Relaxed point defects in Th3MnSi5 (P6/mmm)

Each is one defect in a periodic cell, named by the atoms that it adds and removes. Nearby atoms may have rearranged, and its site needn't be the most stable one. Unless it was free, the lattice is the bulk crystal's, which may come from another functional.

One Mn vacancy (Mn7Si40Th24, net moment 2.6 μB), relaxed in r2SCAN:
71
Lattice="4.1231 7.1415 0 -8.2463 0 0 0 0 25.1167" pbc="T T T"
Th -4.123 0.002 0.004
Th 0 0 0.022
Th -6.183 3.57 0.004
Th -2.063 3.57 0.004
Si -6.173 1.197 2.088
Si -2.073 1.197 2.088
Mn -4.123 2.38 2.083
Si 0 2.418 2.113
Si -4.123 4.747 2.088
Si -2.029 5.932 2.113
Si 2.029 5.932 2.113
Th -4.123 0.007 4.226
Th 0 0 4.226
Th -6.179 3.567 4.226
Th -2.067 3.567 4.226
Si -4.123 2.38 6.229
Si 0 4.761 6.21
Si -6.185 1.19 6.268
Si -2.061 1.19 6.268
Si 0 2.381 6.273
Si -4.123 4.762 6.268
Si -2.061 5.951 6.273
Si 2.061 5.951 6.273
Th -4.123 0 8.301
Th 0 0 8.315
Th -2.062 3.571 8.301
Th 2.062 3.571 8.301
Si -6.162 1.203 10.445
Si -2.084 1.203 10.445
Si 0 2.408 10.445
Si -4.123 4.735 10.445
Si -2.038 5.938 10.445
Si 2.038 5.938 10.445
Mn -4.123 2.38 10.488
Mn 0 4.761 10.476
Th 0 0 12.553
Th -2.059 3.572 12.553
Th 2.059 3.572 12.553
Th 0 7.139 12.553
Mn -4.123 2.38 14.617
Mn 0 4.761 14.623
Si -6.163 1.203 14.662
Si -2.083 1.203 14.662
Si 0 2.406 14.661
Si -4.123 4.736 14.662
Si -2.04 5.939 14.661
Si 2.04 5.939 14.661
Th 0 0 16.799
Th -2.06 3.572 16.795
Th 2.06 3.572 16.795
Th 0 7.14 16.795
Si -6.179 1.193 18.848
Si -2.067 1.193 18.848
Si -4.123 2.38 18.843
Si 0 2.387 18.847
Si -4.123 4.755 18.848
Si 0 4.761 18.848
Si -2.056 5.948 18.847
Si 2.056 5.948 18.847
Th -4.123 0 20.899
Th 0 0 20.89
Th -2.062 3.571 20.899
Th 2.062 3.571 20.899
Si -6.154 1.208 23.04
Si -2.092 1.208 23.04
Mn -4.123 2.38 23.042
Si 0 2.405 23.019
Si -4.123 4.726 23.04
Si -2.04 5.939 23.019
Si 2.04 5.939 23.019
Mn 0 4.761 23.105
